Relaxed point defects in Ni3N (P6322)

Each is one defect in a periodic cell, named by the atoms that it adds and removes. Nearby atoms may have rearranged, and its site needn't be the most stable one. Unless it was free, the lattice is the bulk crystal's, which may come from another functional.

One interstitial Cu atom (CuN16Ni48), relaxed in r2SCAN with the lattice free:
65
Lattice="-4.6235 -8.0096 0.0011 -9.2483 0.0007 -0.0011 2.3114 -4.0034 -8.5338" pbc="T T T"
Ni -7.727 -10.692 -8.516
Ni -5.395 -4.018 -8.516
N -6.931 -9.34 -7.514
N -2.307 -9.29 -7.51
N -4.575 -5.374 -7.513
N -0.045 -5.359 -7.515
Ni -10.545 -10.487 -6.572
Ni -6.121 -5.661 -6.59
Ni 0.467 -3.863 -6.602
Ni -6.27 -10.683 -6.399
Ni -8.432 -9.256 -6.404
Ni -3.809 -9.343 -6.388
Ni -6.102 -8.093 -6.405
Ni -1.517 -7.966 -6.419
Ni -3.821 -6.713 -6.423
Ni -8.49 -6.634 -6.39
Ni -1.582 -5.342 -6.42
Ni -3.872 -4.041 -6.386
N -6.933 -6.797 -5.34
N -2.306 -6.671 -5.338
Cu -6.96 -4.018 -5.34
N -4.522 -2.611 -5.34
N -0.105 -2.606 -5.338
Ni -10.06 -9.341 -4.291
Ni -5.436 -9.248 -4.272
Ni -7.762 -8.098 -4.278
Ni -3.1 -7.962 -4.254
Ni -10.041 -6.708 -4.258
Ni -5.371 -6.637 -4.289
Ni -3.033 -5.341 -4.258
Ni -0.743 -4.036 -4.287
Ni -2.984 -2.674 -4.274
Ni -7.736 -5.673 -4.076
Ni -5.107 -3.889 -4.106
Ni -7.964 -2.469 -4.089
N -11.566 -9.284 -3.165
N -6.93 -9.342 -3.163
N -9.287 -5.368 -3.163
N -4.574 -5.363 -3.167
Ni -6.178 -2.662 -2.163
Ni -3.875 -1.346 -2.162
Ni -10.771 -7.992 -2.111
Ni -6.163 -7.987 -2.142
Ni -8.536 -6.718 -2.052
Ni -3.852 -6.696 -2.11
Ni -10.804 -5.331 -2.114
Ni -6.142 -5.331 -2.135
Ni -8.477 -4.028 -2.138
Ni -3.773 -4.014 -2.087
Ni -1.514 -2.673 -2.141
Ni -8.496 -1.252 -2.055
N -6.931 -6.673 -1.072
N -9.23 -2.66 -1.073
N -4.63 -2.679 -1.098
N -11.57 -6.675 -1.046
Ni -7.773 -8.039 -0.091
Ni -3.05 -5.266 -0.056
Ni -7.644 -2.728 -0.09
Ni -5.375 -6.66 -0.008
Ni -7.686 -5.349 -0.001
Ni -10.007 -3.98 -0.003
Ni -5.411 -3.994 -0.033
Ni -3.082 -2.687 -0.03
Ni -5.37 -1.328 -0.033
Ni -0.79 -1.324 -0.006
